Relaxed structures: Ag5FBr4

In Ag5FBr4, every Ag atom was replaced by Li, Na, Cu or Au. Each began in the structure of Ag5FBr4, and the atoms and the lattice relaxed within its symmetry.

Ag5FBr4 (I4/mmm), unstable to distortion according to a learned potential, relaxed in PBE (SIESTA):
{"group": "I4/mmm", "cell": {"a": 9.45, "c": 5.609}, "sites": [["Ag", "2a", 0, 0, 0], ["Ag", "8j", 0, 0.2642, 0.5], ["Br", "8i", 0, 0.2954, 0], ["F", "2b", 0, 0, 0.5]]}

Li5FBr4 (I4/mmm), unstable to distortion according to a learned potential, relaxed in PBE (SIESTA):
{"group": "I4/mmm", "cell": {"a": 8.836, "c": 5.263}, "sites": [["Br", "8i", 0, 0.2908, 0], ["F", "2b", 0, 0, 0.5], ["Li", "2a", 0, 0, 0], ["Li", "8j", 0, 0.2613, 0.5]]}

Na5FBr4 (I4/mmm), unstable to distortion according to a learned potential, relaxed in PBE (SIESTA):
{"group": "I4/mmm", "cell": {"a": 9.653, "c": 5.787}, "sites": [["Br", "8i", 0, 0.2934, 0], ["F", "2b", 0, 0, 0.5], ["Na", "2a", 0, 0, 0], ["Na", "8j", 0, 0.2665, 0.5]]}

Cu5FBr4 (I4/mmm), unstable to distortion according to a learned potential, relaxed in PBE (SIESTA):
{"group": "I4/mmm", "cell": {"a": 8.741, "c": 5.186}, "sites": [["Br", "8i", 0, 0.2928, 0], ["Cu", "2a", 0, 0, 0], ["Cu", "8j", 0, 0.2621, 0.5], ["F", "2b", 0, 0, 0.5]]}

Au5FBr4 (I4/mmm), unstable to distortion according to a learned potential, relaxed in PBE (SIESTA):
{"group": "I4/mmm", "cell": {"a": 9.392, "c": 5.588}, "sites": [["Au", "2a", 0, 0, 0], ["Au", "8j", 0, 0.2617, 0.5], ["Br", "8i", 0, 0.2943, 0], ["F", "2b", 0, 0, 0.5]]}

Na5FBr4 (I4/mmm), held on the lattice of Ag5FBr4, relaxed in PBEsol (Quantum ESPRESSO):
{"group": "I4/mmm", "cell": {"a": 9.129, "c": 5.425}, "sites": [["Br", "8i", 0, 0.296, 0], ["F", "2b", 0, 0, 0.5], ["Na", "2a", 0, 0, 0], ["Na", "8j", 0, 0.2598, 0.5]]}

Na5FBr4 (I4/mmm), held on the lattice of Ag5FBr4, relaxed in PBE (SIESTA):
{"group": "I4/mmm", "cell": {"a": 9.451, "c": 5.608}, "sites": [["Br", "8i", 0, 0.2941, 0], ["F", "2b", 0, 0, 0.5], ["Na", "2a", 0, 0, 0], ["Na", "8j", 0, 0.2627, 0.5]]}
